Relaxed crystal structures

Cd3O2S (Cc), relaxed in r2SCAN:
{"group": "Cc", "cell": {"a": 6.493, "b": 11.371, "c": 6.449, "beta": 108.76}, "sites": [["Cd", "4a", 0, 0.0804, 0], ["Cd", "4a", 0.0561, 0.2263, 0.5059], ["Cd", "4a", 0.0568, 0.3956, 0.0427], ["O", "4a", 0.4116, 0.2587, 0.6427], ["O", "4a", 0.4101, 0.4185, 0.1387], ["S", "4a", 0.4112, 0.0903, 0.1324]]}

CdSO3 (P21/c), relaxed in r2SCAN:
{"group": "P2_1/c", "cell": {"a": 4.457, "b": 8.681, "c": 7.203, "beta": 95.02}, "sites": [["Cd", "4e", 0.2412, 0.2107, 0.4887], ["S", "4e", 0.265, 0.5789, 0.2852], ["O", "4e", 0.0683, 0.1089, 0.1906], ["O", "4e", 0.2972, 0.0969, 0.7733], ["O", "4e", 0.286, 0.6311, 0.0814]]}

CdO (Pm-3m), relaxed in r2SCAN:
{"group": "Pm-3m", "cell": {"a": 2.889}, "sites": [["Cd", "1a", 0, 0, 0], ["O", "1b", 0.5, 0.5, 0.5]]}

Cd3O2(SO4) (P-1), relaxed in r2SCAN:
{"group": "P-1", "cell": {"a": 6.984, "b": 6.954, "c": 6.889, "alpha": 61.36, "beta": 90.02, "gamma": 75.17}, "sites": [["Cd", "2i", 0.1542, 0.0429, 0.1408], ["Cd", "2i", 0.2714, 0.5002, 0.1608], ["Cd", "2i", 0.3184, 0.9915, 0.6563], ["S", "2i", 0.2147, 0.5336, 0.6615], ["O", "2i", 0.0963, 0.7672, 0.4915], ["O", "2i", 0.0836, 0.4257, 0.8245], ["O", "2i", 0.1807, 0.865, 0.9506], ["O", "2i", 0.343, 0.136, 0.3023], ["O", "2i", 0.2993, 0.393, 0.5578], ["O", "2i", 0.3795, 0.5479, 0.7869]]}

CdS2O7 (P21/c), relaxed in r2SCAN:
{"group": "P2_1/c", "cell": {"a": 5.201, "b": 13.012, "c": 9.682, "beta": 121.1}, "sites": [["Cd", "4e", 0.1337, 0.1534, 0.3299], ["S", "4e", 0.2774, 0.6825, 0.5877], ["S", "4e", 0.3654, 0.0228, 0.6914], ["O", "4e", 0.0055, 0.6726, 0.432], ["O", "4e", 0.1824, 0.5129, 0.2547], ["O", "4e", 0.2367, 0.1099, 0.5832], ["O", "4e", 0.238, 0.7412, 0.7028], ["O", "4e", 0.3254, 0.5636, 0.6516], ["O", "4e", 0.4555, 0.209, 0.9158], ["O", "4e", 0.4718, 0.5583, 0.1313]]}
